Relaxed structures: Pnma YCrO3(100) on Fd-3m Si(110)

1 cell of YCrO3(100) on 2 of Si(110), with [001] along [001]; the film is strained by +3.9% and +2.1% in the plane and −2.5% along its normal. The learned potential PET-MAD placed the film on the substrate, for up to three pairs of terminations. DFT then relaxed up to 6 Å on each side of the interface, with the rest of the substrate held and the rest of the film rigid, and the same atoms of each slab alone.

The interface (14 Cr, 4 H, 42 O, 48 Si and 14 Y atoms), relaxed in r2SCAN+rVV10:
122
Lattice="0 5.431 0 -7.6806 0 0 0 0 56" pbc="T T F"
H -7.673 2.223 7.081
H -3.832 2.223 7.081
H -5.749 4.58 7.081
H -1.909 4.58 7.081
Si -5.753 0.02 8.297
Si -1.913 0.02 8.297
Si -7.672 1.355 8.298
Si -3.832 1.355 8.298
Si -7.675 2.723 10.197
Si -3.835 2.723 10.197
Si -5.754 4.077 10.196
Si -1.914 4.077 10.196
Si -5.758 0.004 12.111
Si -1.918 0.004 12.111
Si -7.677 1.359 12.11
Si -3.836 1.359 12.11
Si -3.84 2.716 14.024
Si 0 2.716 14.024
Si -5.76 4.073 14.024
Si -1.92 4.073 14.024
Si -5.76 0 15.945
Si -1.92 0 15.945
Si -3.84 1.358 15.945
Si 0 1.358 15.945
Si -3.84 2.716 17.865
Si 0 2.716 17.865
Si -5.76 4.073 17.865
Si -1.92 4.073 17.865
Si -5.76 0 19.785
Si -1.92 0 19.785
Si -3.84 1.358 19.785
Si 0 1.358 19.785
Si -3.84 2.716 21.705
Si 0 2.716 21.705
Si -5.76 4.073 21.705
Si -1.92 4.073 21.705
Si -5.76 0 23.625
Si -1.92 0 23.625
Si -3.84 1.358 23.625
Si 0 1.358 23.625
Si -3.827 2.724 25.538
Si -0.01 2.722 25.54
Si -5.76 4.06 25.557
Si -1.919 4.091 25.555
Si -5.754 0.049 27.443
Si -3.827 1.361 27.445
Si -0.002 1.36 27.448
Si -1.915 5.415 27.496
Si -7.671 2.766 29.313
Si -3.835 2.764 29.312
Si -5.752 4.152 29.365
Si -1.916 4.169 29.473
O -7.514 1.928 30.776
O -3.989 1.925 30.776
O -5.75 4.803 30.975
Cr -3.754 0.043 31.549
Cr -0.059 0.046 31.556
Y -1.9 2.733 31.978
O -1.907 0.591 32.094
Y -5.744 2.675 32.205
O -3.522 3.973 32.87
O -0.29 3.976 32.872
O -7.179 1.353 33.447
O -4.304 1.344 33.459
Y -1.923 0.106 34.232
O -5.746 3.547 34.335
Cr -7.621 2.938 34.522
Cr -3.872 2.936 34.519
O -1.905 2.374 34.571
Y -5.752 0.322 34.833
O -3.396 4.548 35.624
O -0.432 4.548 35.622
O -7.224 1.845 36.12
O -4.243 1.852 36.127
Y -1.923 3.019 36.909
O -5.756 5.072 37.029
Cr -7.67 0.221 37.219
Cr -3.83 0.222 37.219
O -1.904 0.798 37.407
Y -5.737 2.854 37.526
O -3.417 4.019 38.309
O -0.433 4.027 38.314
O -7.258 1.305 38.82
O -4.276 1.311 38.813
Y -1.896 0.135 39.603
O -5.745 3.512 39.722
Cr -7.67 2.935 39.911
Cr -3.829 2.935 39.911
O -1.914 2.354 40.099
Y -5.764 0.304 40.219
O -3.383 4.56 41.011
O -0.403 4.566 41.002
O -7.224 1.845 41.506
O -4.243 1.852 41.513
Y -1.923 3.019 42.295
O -5.756 5.072 42.415
Cr -7.67 0.221 42.605
Cr -3.83 0.222 42.605
O -1.904 0.798 42.793
Y -5.737 2.854 42.912
O -3.417 4.019 43.694
O -0.433 4.027 43.7
O -7.233 1.339 44.202
O -4.265 1.335 44.2
Y -1.91 0.143 44.967
Cr -3.798 2.92 45.337
Cr -0.026 2.922 45.329
O -5.753 3.481 45.251
O -1.91 2.347 45.537
Y -5.752 0.367 45.659
O -3.425 4.592 46.279
O -0.396 4.593 46.282
O -7.279 1.789 46.986
O -4.23 1.791 46.976
Y -1.909 2.949 47.848
Cr -3.693 0.07 47.933
Cr -0.129 0.074 47.935
O -5.747 5.299 47.892
Y -5.753 3.134 48.15
O -1.914 0.778 48.26
O -3.69 3.857 48.86
O -0.132 3.864 48.867

The strained slab of Pnma YCrO3(100) alone (14 Cr, 42 O and 14 Y atoms), relaxed in r2SCAN+rVV10:
70
Lattice="0 5.431 0 -7.6806 0 0 0 0 32" pbc="T T F"
O -7.482 2.129 7.108
O -3.93 2.127 7.109
O -5.706 5.255 7.757
Y -1.865 2.825 7.875
Cr -7.536 0.451 7.99
Cr -3.876 0.45 7.992
O -1.865 0.672 8.071
Y -5.707 3.031 8.108
O -3.386 4.132 9.012
O -0.347 4.13 9.015
O -7.255 1.304 9.634
O -4.16 1.307 9.635
Y -1.864 0.124 10.299
O -5.705 3.535 10.401
Cr -7.608 2.991 10.604
Cr -3.803 2.992 10.6
O -1.865 2.423 10.682
Y -5.707 0.306 10.93
O -3.358 4.579 11.719
O -0.379 4.574 11.721
O -7.181 1.884 12.207
O -4.2 1.891 12.214
Y -1.881 3.058 12.996
O -5.713 5.111 13.116
Cr -7.627 0.259 13.306
Cr -3.787 0.26 13.306
O -1.861 0.837 13.494
Y -5.694 2.892 13.613
O -3.374 4.058 14.396
O -0.39 4.066 14.401
O -7.215 1.344 14.908
O -4.233 1.35 14.901
Y -1.853 0.174 15.69
O -5.702 3.551 15.81
Cr -7.628 2.973 15.998
Cr -3.786 2.974 15.998
O -1.871 2.393 16.187
Y -5.721 0.343 16.306
O -3.34 4.599 17.098
O -0.36 4.605 17.089
O -7.181 1.884 17.593
O -4.2 1.891 17.6
Y -1.881 3.058 18.382
O -5.713 5.111 18.502
Cr -7.627 0.259 18.692
Cr -3.787 0.26 18.692
O -1.861 0.837 18.88
Y -5.694 2.892 18.999
O -3.374 4.058 19.782
O -0.39 4.066 19.787
O -7.19 1.378 20.289
O -4.222 1.374 20.288
Y -1.867 0.182 21.054
O -5.711 3.52 21.338
Cr -7.664 2.961 21.416
Cr -3.756 2.958 21.425
O -1.868 2.386 21.624
Y -5.71 0.406 21.747
O -3.382 4.631 22.366
O -0.353 4.631 22.37
O -7.236 1.828 23.073
O -4.187 1.83 23.064
Y -1.866 2.988 23.936
Cr -3.651 0.109 24.02
Cr -0.087 0.113 24.022
O -5.704 5.338 23.979
Y -5.71 3.172 24.238
O -1.872 0.817 24.347
O -3.647 3.895 24.947
O -0.089 3.903 24.954
